Relaxed structures from a DFT study of C on Si's site at the perfect 60° dislocation in Si (Fd-3m)

They can include metastable forms and reference structures, such as a clean host or a free molecule. Learned potentials proposed many of the starting structures, and made any amorphous part.

The defect in the dipole's cell (CSi575, charge -2), relaxed in r2SCAN:
576
Lattice="18.2425 -18.9558 -1.0481 21.6862 18.9558 0.6063 0 0 15.3992" pbc="T T T"
Si 23.883 -0.324 -0.19
Si 26.032 0.547 -0.209
Si 17.627 -2.759 -0.064
Si 19.834 -16.203 0.008
Si 22.112 -15.391 0.02
Si 20.065 -6.703 0.048
Si 22.28 -5.895 0.045
Si 15.476 -3.597 0.004
Si 22.137 -3.52 -0.038
Si 24.352 -2.681 -0.021
Si 15.493 -15.439 0.067
Si 15.655 -13.087 0.134
Si 22.286 -13.026 0.07
Si 24.555 -12.26 0.11
Si 17.86 -12.248 0.088
Si 17.904 -9.886 0.105
Si 24.603 -9.867 0.106
Si 20.115 -9.07 0.08
Si 13.498 -6.833 0.144
Si 26.85 -6.641 0.119
Si 15.641 -5.95 0.084
Si 29.105 -3.298 0.134
Si 11.284 -3.181 0.142
Si 13.545 -9.15 0.172
Si 26.855 -9.067 0.165
Si 29.099 -5.753 0.182
Si 11.344 -9.88 0.341
Si 31.534 -2.625 0.345
Si 10.878 -0.931 0.327
Si 32.207 -0.306 0.438
Si 9.116 -6.148 0.479
Si 38.792 -0.435 0.511
Si 34.494 0.394 0.515
Si 6.9 -6.786 0.602
Si 9.127 -3.859 0.586
Si 34.954 2.728 0.727
Si 4.962 -2.739 0.755
Si 30.761 3.864 0.864
Si 33.047 6.772 0.879
Si 5.412 -0.404 0.967
Si 7.688 0.316 1.035
Si 1.131 0.416 0.972
Si 30.832 6.144 0.999
Si 29.013 0.99 1.128
Si 8.396 2.623 1.132
Si 28.536 3.27 1.061
Si 28.594 9.861 1.14
Si 10.838 3.291 1.34
Si 10.843 5.745 1.294
Si 26.478 6.734 1.286
Si 13.087 9.057 1.312
Si 26.418 9.072 1.273
Si 24.288 13.063 1.349
Si 24.541 3.599 1.433
Si 17.681 5.908 1.431
Si 24.306 5.94 1.403
Si 13.094 6.632 1.358
Si 19.893 6.706 1.43
Si 19.834 9.068 1.4
Si 15.339 9.856 1.372
Si 22.044 9.875 1.375
Si 15.384 12.249 1.37
Si 22.082 12.233 1.394
Si 17.652 13.012 1.411
Si 24.431 15.417 1.418
Si 15.63 2.723 1.493
Si 22.374 2.757 1.509
Si 17.842 3.544 1.512
Si 17.819 15.377 1.461
Si 20.094 16.183 1.474
Si 13.972 -0.459 1.671
Si 20.555 -0.403 1.72
Si 27.195 -0.268 1.744
Si 16.113 0.386 1.66
Si 22.735 0.418 1.726
Si 18.768 -15.399 1.946
Si 18.764 -3.561 1.876
Si 25.563 -3.474 1.937
Si 14.371 -2.81 1.923
Si 20.95 -2.749 1.864
Si 16.535 -16.247 1.97
Si 18.947 -13.039 2.002
Si 21.181 -12.228 1.995
Si 21.232 -9.86 2.004
Si 16.802 -9.097 2.034
Si 23.468 -9.066 2.02
Si 16.742 -6.743 2.009
Si 23.432 -6.684 1.982
Si 18.927 -5.921 1.964
Si 25.665 -5.865 2.018
Si 12.355 -3.906 2.046
Si 27.803 -2.586 1.994
Si 14.591 -12.267 2.067
Si 14.617 -9.928 2.093
Si 27.978 -9.919 2.109
Si 30.23 -6.621 2.132
Si 12.431 -6.189 2.122
Si 32.513 -5.882 2.24
Si 10.239 -9.163 2.306
Si 32.634 -3.495 2.277
Si 34.974 -2.768 2.345
Si 31.14 0.747 2.252
Si 10.224 -6.862 2.366
Si 35.5 -0.441 2.432
Si 8.106 -2.951 2.547
Si 37.764 0.375 2.453
Si 5.852 -5.962 2.55
Si 5.915 -3.631 2.646
Si 31.708 2.966 2.749
Si 33.934 3.615 2.655
Si 10.832 -0.897 2.774
Si 34.068 5.943 2.777
Si 2.175 -0.399 2.897
Si 4.455 0.417 2.936
Si 8.552 -0.665 2.954
Si 4.954 2.749 2.994
Si 29.723 6.83 2.976
Si 29.699 9.132 3.038
Si 7.297 3.473 3.059
Si 7.426 5.863 3.091
Si 27.658 3.731 3.247
Si 27.555 6.048 3.239
Si 9.711 6.603 3.196
Si 11.963 9.903 3.218
Si 25.324 9.894 3.203
Si 25.34 12.233 3.246
Si 12.15 2.623 3.32
Si 14.287 5.873 3.304
Si 16.522 6.686 3.343
Si 23.196 6.731 3.321
Si 16.479 9.065 3.307
Si 23.138 9.081 3.292
Si 18.716 9.852 3.324
Si 18.761 12.219 3.334
Si 20.997 13.025 3.329
Si 19.025 2.751 3.45
Si 25.572 2.813 3.407
Si 14.399 3.49 3.382
Si 21.219 3.56 3.425
Si 21.016 5.915 3.361
Si 21.167 15.383 3.388
Si 23.405 16.221 3.371
Si 12.683 0.302 3.498
Si 17.228 -0.421 3.626
Si 19.395 0.403 3.617
Si 23.936 -0.381 3.677
Si 26.1 0.502 3.673
Si 15.488 -3.601 3.848
Si 22.118 -3.546 3.81
Si 17.637 -2.764 3.791
Si 24.334 -2.729 3.833
Si 19.83 -16.201 3.862
Si 15.464 -15.439 3.895
Si 22.106 -15.384 3.871
Si 22.284 -13.022 3.919
Si 17.853 -12.254 3.934
Si 20.108 -9.08 3.927
Si 20.056 -6.714 3.894
Si 15.642 -5.956 3.939
Si 22.27 -5.913 3.893
Si 11.209 -2.998 3.856
Si 15.643 -13.085 3.972
Si 24.553 -12.256 3.957
Si 17.897 -9.892 3.952
Si 24.601 -9.865 3.953
Si 26.854 -9.068 4.012
Si 13.512 -6.872 4.048
Si 26.846 -6.642 3.966
Si 29.093 -5.758 4.027
Si 29.089 -3.306 3.976
Si 13.549 -9.184 4.053
Si 11.342 -9.905 4.199
Si 31.502 -2.634 4.183
Si 32.042 -0.293 4.192
Si 9.128 -6.094 4.319
Si 34.395 0.405 4.315
Si 6.912 -6.752 4.446
Si 9.121 -3.794 4.412
Si 38.8 -0.441 4.365
Si 34.911 2.731 4.548
Si 4.988 -2.743 4.62
Si 33.025 6.742 4.74
Si 1.118 0.419 4.817
Si 30.804 3.795 4.782
Si 5.513 -0.417 4.857
Si 30.808 6.092 4.868
Si 7.859 0.294 4.971
Si 8.43 2.629 4.992
Si 28.6 9.893 4.987
Si 10.85 5.748 5.149
Si 26.436 6.85 5.136
Si 26.396 9.161 5.128
Si 10.856 3.298 5.199
Si 24.303 5.946 5.241
Si 13.099 6.633 5.209
Si 13.089 9.058 5.164
Si 19.836 9.065 5.25
Si 15.341 9.855 5.224
Si 22.047 9.876 5.225
Si 15.385 12.247 5.221
Si 22.085 12.235 5.245
Si 24.299 13.048 5.2
Si 15.625 2.724 5.337
Si 28.711 2.99 5.264
Si 24.465 3.594 5.325
Si 17.678 5.904 5.282
Si 19.891 6.701 5.282
Si 17.654 13.008 5.262
Si 17.82 15.371 5.31
Si 24.45 15.408 5.275
Si 20.093 16.18 5.322
Si 22.319 2.756 5.379
Si 17.846 3.538 5.357
Si 13.841 -0.502 5.495
Si 16.012 0.375 5.495
Si 22.721 0.413 5.545
Si 20.557 -0.411 5.553
Si 18.764 -3.569 5.73
Si 20.948 -2.758 5.715
Si 27.255 -0.313 5.669
Si 16.5 -16.241 5.813
Si 18.747 -15.403 5.794
Si 21.175 -12.235 5.846
Si 23.423 -6.698 5.833
Si 18.932 -5.928 5.816
Si 12.284 -3.737 5.81
Si 25.548 -3.501 5.792
Si 14.374 -2.812 5.761
Si 18.938 -13.044 5.851
Si 14.604 -12.284 5.924
Si 21.224 -9.867 5.854
Si 16.807 -9.099 5.886
Si 23.462 -9.077 5.87
Si 16.748 -6.743 5.86
Si 12.384 -6.064 5.938
Si 25.657 -5.884 5.871
Si 27.795 -2.633 5.853
Si 14.634 -9.956 5.955
Si 27.979 -9.914 5.958
Si 30.23 -6.614 5.98
Si 10.241 -9.145 6.148
Si 32.512 -5.87 6.086
Si 32.634 -3.478 6.119
Si 10.216 -6.841 6.206
Si 34.973 -2.76 6.186
Si 35.455 -0.425 6.241
Si 31.37 0.651 6.224
Si 37.739 0.379 6.282
Si 5.869 -5.952 6.409
Si 8.167 -2.947 6.423
Si 29.093 0.902 6.389
Si 5.959 -3.619 6.513
Si 34.003 3.612 6.537
Si 31.812 2.933 6.645
Si 34.08 5.941 6.633
Si 2.157 -0.403 6.726
Si 4.416 0.427 6.745
Si 4.955 2.753 6.834
Si 29.714 6.851 6.823
Si 8.752 -0.72 6.914
Si 7.298 3.488 6.898
Si 7.425 5.873 6.936
Si 29.7 9.151 6.88
Si 9.711 6.61 7.044
Si 27.589 3.878 7.13
Si 27.512 6.161 7.062
Si 23.14 9.085 7.145
Si 11.964 9.908 7.067
Si 25.325 9.91 7.087
Si 25.35 12.247 7.115
Si 12.157 2.593 7.18
Si 14.405 3.48 7.237
Si 14.286 5.865 7.157
Si 21.02 5.913 7.213
Si 16.52 6.68 7.195
Si 23.203 6.733 7.169
Si 16.479 9.06 7.157
Si 18.716 9.848 7.175
Si 18.76 12.215 7.184
Si 20.995 13.022 7.179
Si 21.16 15.379 7.235
Si 23.395 16.213 7.213
Si 19.009 2.747 7.31
Si 25.571 2.795 7.251
Si 21.193 3.554 7.298
Si 17.224 -0.419 7.444
Si 12.748 0.275 7.425
Si 23.827 -0.4 7.512
Si 19.402 0.399 7.451
Si 25.966 0.444 7.497
Si 17.626 -2.762 7.636
Si 19.831 -16.205 7.703
Si 22.109 -15.393 7.717
Si 20.052 -6.72 7.748
Si 22.264 -5.922 7.745
Si 15.475 -3.599 7.704
Si 22.11 -3.557 7.662
Si 24.319 -2.736 7.681
Si 15.476 -15.443 7.775
Si 15.647 -13.091 7.835
Si 22.285 -13.028 7.768
Si 17.853 -12.255 7.787
Si 24.554 -12.262 7.809
Si 17.896 -9.894 7.805
Si 24.601 -9.869 7.805
Si 20.106 -9.083 7.78
Si 13.498 -6.835 7.844
Si 26.848 -6.645 7.818
Si 15.641 -5.952 7.784
Si 29.101 -3.303 7.835
Si 11.286 -3.177 7.843
Si 13.543 -9.155 7.874
Si 26.854 -9.07 7.864
Si 29.097 -5.757 7.882
Si 11.343 -9.886 8.043
Si 31.536 -2.633 8.049
Si 10.879 -0.928 8.028
Si 32.231 -0.323 8.148
Si 9.119 -6.14 8.182
Si 38.789 -0.435 8.207
Si 34.505 0.39 8.216
Si 6.902 -6.779 8.305
Si 9.129 -3.853 8.288
Si 34.931 2.726 8.445
Si 4.962 -2.741 8.456
Si 30.793 3.839 8.615
Si 33.031 6.763 8.583
Si 5.412 -0.405 8.667
Si 7.689 0.315 8.735
Si 1.13 0.412 8.668
Si 30.814 6.126 8.71
Si 29.046 0.924 8.842
Si 8.397 2.623 8.831
Si 28.595 9.871 8.843
Si 10.841 3.291 9.039
Si 10.844 5.745 8.994
Si 26.446 6.813 9.037
Si 13.088 9.057 9.011
Si 26.398 9.13 9.009
Si 28.64 3.166 9.083
Si 17.683 5.908 9.133
Si 24.301 5.938 9.092
Si 13.095 6.632 9.057
Si 19.895 6.704 9.133
Si 19.837 9.066 9.102
Si 15.34 9.857 9.071
Si 22.046 9.877 9.077
Si 22.082 12.234 9.095
Si 15.384 12.251 9.068
Si 17.653 13.013 9.109
Si 24.293 13.051 9.06
Si 24.433 15.409 9.123
Si 15.638 2.724 9.199
Si 22.326 2.749 9.241
Si 17.853 3.544 9.222
Si 24.474 3.587 9.169
Si 17.819 15.379 9.158
Si 20.095 16.183 9.172
Si 13.974 -0.459 9.373
Si 20.546 -0.411 9.424
Si 27.189 -0.291 9.443
Si 16.116 0.385 9.362
Si 22.724 0.407 9.43
Si 18.771 -15.401 9.642
Si 18.758 -3.567 9.578
Si 25.551 -3.493 9.638
Si 14.372 -2.811 9.624
Si 20.944 -2.759 9.565
Si 16.539 -16.249 9.667
Si 18.946 -13.041 9.7
Si 21.18 -12.231 9.694
Si 21.229 -9.865 9.704
Si 16.798 -9.103 9.736
Si 23.465 -9.073 9.72
Si 16.738 -6.748 9.71
Si 23.427 -6.694 9.682
Si 18.923 -5.928 9.665
Si 25.66 -5.878 9.719
Si 12.355 -3.906 9.746
Si 27.792 -2.604 9.695
Si 14.583 -12.274 9.768
Si 14.612 -9.935 9.796
Si 27.978 -9.919 9.809
Si 30.23 -6.622 9.832
Si 12.431 -6.19 9.822
Si 32.514 -5.884 9.941
Si 10.237 -9.165 10.007
Si 32.637 -3.499 9.98
Si 34.976 -2.77 10.045
Si 31.162 0.709 9.971
Si 10.223 -6.864 10.067
Si 35.505 -0.445 10.136
Si 8.105 -2.95 10.249
Si 37.767 0.373 10.154
Si 5.851 -5.962 10.256
Si 5.914 -3.631 10.349
Si 33.917 3.599 10.398
Si 10.832 -0.898 10.476
Si 31.688 2.939 10.519
Si 34.06 5.93 10.478
Si 2.174 -0.398 10.596
Si 4.454 0.417 10.635
Si 8.551 -0.665 10.656
Si 4.954 2.749 10.691
Si 29.718 6.829 10.687
Si 29.696 9.131 10.739
Si 7.296 3.473 10.757
Si 7.425 5.863 10.791
Si 9.711 6.603 10.895
Si 11.963 9.902 10.917
Si 12.149 2.623 11.02
Si 14.287 5.872 11.004
Si 27.55 6.051 10.95
Si 16.522 6.686 11.044
Si 23.198 6.733 11.016
Si 16.478 9.065 11.007
Si 23.137 9.082 10.996
Si 18.716 9.853 11.024
Si 25.326 9.892 10.955
Si 18.76 12.22 11.033
Si 25.341 12.231 10.973
Si 20.997 13.025 11.03
Si 25.575 2.811 11.113
Si 14.399 3.489 11.083
Si 21.019 5.913 11.065
Si 21.166 15.384 11.088
Si 23.404 16.221 11.071
Si 12.682 0.301 11.199
Si 19.031 2.75 11.173
Si 21.226 3.559 11.167
Si 27.658 3.737 11.161
Si 17.228 -0.422 11.329
Si 19.395 0.401 11.323
Si 23.94 -0.382 11.377
Si 26.105 0.5 11.373
Si 22.118 -3.546 11.511
Si 17.636 -2.766 11.494
Si 24.334 -2.73 11.533
Si 19.835 -16.199 11.559
Si 15.484 -15.44 11.598
Si 22.109 -15.384 11.569
Si 22.285 -13.021 11.618
Si 17.857 -12.253 11.633
Si 20.11 -9.079 11.627
Si 20.057 -6.714 11.594
Si 15.639 -5.959 11.641
Si 22.27 -5.914 11.594
Si 15.487 -3.603 11.55
Si 11.207 -3.001 11.557
Si 15.648 -13.085 11.67
Si 24.553 -12.256 11.657
Si 17.899 -9.892 11.652
Si 24.601 -9.865 11.654
Si 26.854 -9.068 11.714
Si 13.509 -6.876 11.749
Si 26.846 -6.643 11.667
Si 29.094 -5.759 11.727
Si 29.091 -3.308 11.675
Si 13.543 -9.188 11.755
Si 11.335 -9.914 11.9
Si 31.507 -2.64 11.888
Si 32.058 -0.302 11.911
Si 9.125 -6.101 12.02
Si 34.407 0.398 12.025
Si 6.91 -6.759 12.149
Si 9.119 -3.799 12.113
Si 38.802 -0.442 12.067
Si 4.986 -2.74 12.321
Si 34.942 2.722 12.259
Si 33.025 6.734 12.439
Si 1.118 0.422 12.517
Si 30.689 3.8 12.547
Si 5.512 -0.415 12.557
Si 30.807 6.09 12.576
Si 7.858 0.294 12.672
Si 8.428 2.629 12.691
Si 28.597 9.886 12.69
Si 10.848 5.748 12.848
Si 10.853 3.297 12.897
Si 24.308 5.952 12.933
Si 13.097 6.633 12.909
Si 26.475 6.765 12.904
Si 13.088 9.058 12.863
Si 26.418 9.1 12.867
Si 15.34 9.854 12.924
Si 22.045 9.874 12.928
Si 15.385 12.245 12.922
Si 22.083 12.234 12.946
Si 24.294 13.058 12.911
Si 15.618 2.72 13.041
Si 17.678 5.903 12.983
Si 19.891 6.702 12.984
Si 19.833 9.066 12.951
Si 17.653 13.007 12.961
Si 17.821 15.369 13.011
Si 24.446 15.416 12.98
Si 20.092 16.18 13.022
Si 22.38 2.765 13.116
Si 17.837 3.536 13.064
Si 24.542 3.613 13.062
Si 13.837 -0.509 13.195
Si 16.007 0.37 13.195
Si 22.735 0.422 13.248
Si 20.568 -0.403 13.256
Si 28.551 3.119 13.307
Si 18.77 -3.564 13.432
Si 20.954 -2.749 13.416
Si 27.269 -0.299 13.364
Si 16.52 -16.243 13.512
Si 18.761 -15.401 13.494
Si 21.178 -12.231 13.546
Si 23.428 -6.69 13.533
Si 18.937 -5.922 13.516
Si 12.276 -3.752 13.51
Si 25.558 -3.488 13.491
Si 14.366 -2.822 13.461
Si 18.942 -13.042 13.551
Si 14.614 -12.278 13.622
Si 21.228 -9.863 13.554
Si 16.811 -9.094 13.585
Si 23.465 -9.072 13.571
Si 16.752 -6.739 13.561
Si 12.369 -6.082 13.638
Si 25.661 -5.875 13.573
Si 27.804 -2.622 13.551
Si 14.639 -9.951 13.654
Si 27.979 -9.914 13.658
Si 30.23 -6.614 13.681
Si 10.21 -9.187 13.847
Si 32.513 -5.873 13.788
Si 32.636 -3.483 13.822
Si 10.198 -6.873 13.904
Si 34.974 -2.764 13.888
Si 35.461 -0.431 13.949
Si 31.361 0.692 13.915
Si 37.744 0.379 13.987
Si 5.868 -5.952 14.108
Si 8.166 -2.948 14.122
Si 29.078 0.935 14.114
Si 5.958 -3.619 14.212
Si 34.023 3.622 14.225
Si 31.831 2.963 14.333
Si 34.094 5.948 14.329
Si 2.156 -0.396 14.427
Si 4.416 0.429 14.445
Si 4.955 2.755 14.534
Si 29.66 6.773 14.525
Si 8.751 -0.721 14.613
Si 7.297 3.489 14.599
Si 7.425 5.874 14.636
Si 29.66 9.091 14.58
Si 9.711 6.61 14.744
Si 27.533 5.801 14.779
Si 23.142 9.08 14.845
Si 11.963 9.908 14.768
Si 25.329 9.901 14.787
Si 25.351 12.242 14.815
Si 12.151 2.591 14.879
Si 25.869 2.97 14.945
Si 14.395 3.479 14.935
C 27.586 3.87 14.864
Si 14.283 5.864 14.856
Si 21.025 5.915 14.913
Si 16.517 6.68 14.894
Si 23.21 6.728 14.87
Si 16.476 9.059 14.857
Si 18.712 9.849 14.874
Si 18.758 12.215 14.884
Si 20.992 13.021 14.879
Si 21.159 15.38 14.936
Si 23.39 16.225 14.913
Si 19.012 2.747 15.008
Si 21.2 3.556 14.997
Si 17.224 -0.418 15.143
Si 12.744 0.274 15.124
Si 19.403 0.401 15.149
